Relaxed structures: In0.875Al0.125As0.25P0.75/In0.75Ga0.25As0.4375P0.5625 on AlP0.4375Sb0.5625(001)

Each layer is strained to the substrate's lattice, and an alloy is one quasirandom cell.

Bulk In0.875Al0.125As0.25P0.75, strained in its (001) plane (2 Al, 4 As, 14 In and 12 P atoms), relaxed in r2SCAN+rVV10:
32
Lattice="8.2845 0 0 0 8.2845 0 0 0 11.801" pbc="T T T"
In 4.162 0.021 0.632
In 4.166 4.123 0.726
In 8.272 8.265 0.664
In 8.267 4.157 0.761
As 2.084 0.004 2.198
P 2.094 4.139 2.228
P 6.196 4.146 2.25
As 6.207 8.278 2.226
In 2.095 2.095 3.749
In 6.195 2.101 3.744
In 2.102 6.191 3.765
In 6.191 6.182 3.757
P 8.281 2.091 5.179
P 8.272 6.193 5.207
P 4.152 1.986 5.268
P 4.166 6.302 5.295
Al 4.203 0.014 6.627
In 8.222 0.017 6.638
In 4.161 4.134 6.671
In 8.259 4.125 6.687
As 2.174 8.274 8.011
P 6.101 0.095 8.103
P 2.073 4.151 8.098
P 6.201 4.048 8.187
Al 6.146 2.065 9.507
In 6.193 6.223 9.545
In 2.123 2.094 9.553
In 2.084 6.188 9.585
As 8.17 2.086 10.929
P 4.253 2.097 10.957
P 4.149 6.189 11.048
P 8.274 6.193 11.021

A superlattice of the two layers (2 Al, 17 As, 6 Ga, 40 In and 31 P atoms), relaxed in r2SCAN:
96
Lattice="8.2845 0 0 0 8.2845 0 0 0 35.2951" pbc="T T T"
In 4.144 8.238 0.646
In 0.005 8.276 0.666
In 0.022 4.154 0.809
In 4.127 4.183 0.754
P 6.193 4.159 2.237
As 2.081 8.254 2.227
As 6.211 8.266 2.21
P 2.099 4.171 2.296
In 6.184 2.101 3.721
In 2.105 2.083 3.75
In 2.091 6.201 3.829
In 6.2 6.182 3.759
P 8.274 2.089 5.161
P 8.255 6.194 5.237
P 4.159 1.984 5.266
P 4.181 6.302 5.305
Al 4.209 0.014 6.622
In 8.214 0.028 6.64
In 4.164 4.13 6.67
In 8.254 4.112 6.688
As 2.176 8.273 7.995
P 6.096 0.095 8.098
P 2.074 4.149 8.09
P 6.198 4.047 8.187
In 2.127 2.088 9.535
Al 6.141 2.06 9.49
In 6.186 6.227 9.536
In 2.086 6.192 9.572
P 4.254 2.092 10.937
As 8.167 2.071 10.892
P 4.148 6.193 11.047
P 8.27 6.204 11
In 4.163 0.032 12.426
In 4.176 4.111 12.505
In 8.254 4.146 12.499
In 8.268 8.272 12.452
As 2.08 0.031 13.986
As 6.207 0.01 14.023
P 2.072 4.112 13.951
P 6.215 4.13 14.019
In 2.065 2.127 15.54
In 2.086 6.16 15.458
In 6.198 6.172 15.512
In 6.221 2.11 15.555
P 0.014 6.194 16.933
P 0.003 2.094 17.038
P 4.14 2.088 17.024
P 4.127 6.202 16.971
In 0.01 8.242 18.429
In 4.166 4.169 18.482
In 8.259 4.19 18.483
In 4.132 8.266 18.465
As 2.072 4.215 20.026
P 6.211 4.24 19.977
As 6.232 8.199 20.019
As 2.052 8.209 20.052
In 6.24 2.145 21.423
Ga 6.187 6.146 21.378
Ga 2.099 6.193 21.442
In 2.035 2.088 21.541
P 4.163 6.19 22.679
As 8.265 6.108 22.784
P 4.182 2.079 22.881
P 8.233 2.189 23.002
In 4.217 8.221 24.218
In 4.163 4.192 24.267
Ga 8.255 4.164 24.332
In 8.212 8.268 24.29
P 1.986 4.154 25.623
As 2.096 0.004 25.716
P 6.288 4.246 25.718
P 6.189 8.178 25.811
In 6.197 2.092 27.144
Ga 6.19 6.19 27.115
In 2.096 2.15 27.19
In 2.099 6.15 27.175
P 4.268 6.175 28.522
As 8.169 6.199 28.563
P 4.164 2.103 28.665
As 8.272 2.086 28.726
In 4.181 8.236 30.039
In 4.225 4.188 30.114
In 8.212 4.209 30.228
In 8.266 8.221 30.19
As 2.11 4.249 31.649
P 6.181 4.232 31.732
As 2.124 8.177 31.668
As 6.176 8.197 31.732
In 2.086 2.085 33.119
Ga 2.142 6.197 33.11
Ga 6.153 6.158 33.103
In 6.203 2.122 33.159
As 0.007 6.173 34.411
P 4.146 6.179 34.436
P 0.016 2.111 34.589
P 4.131 2.099 34.607
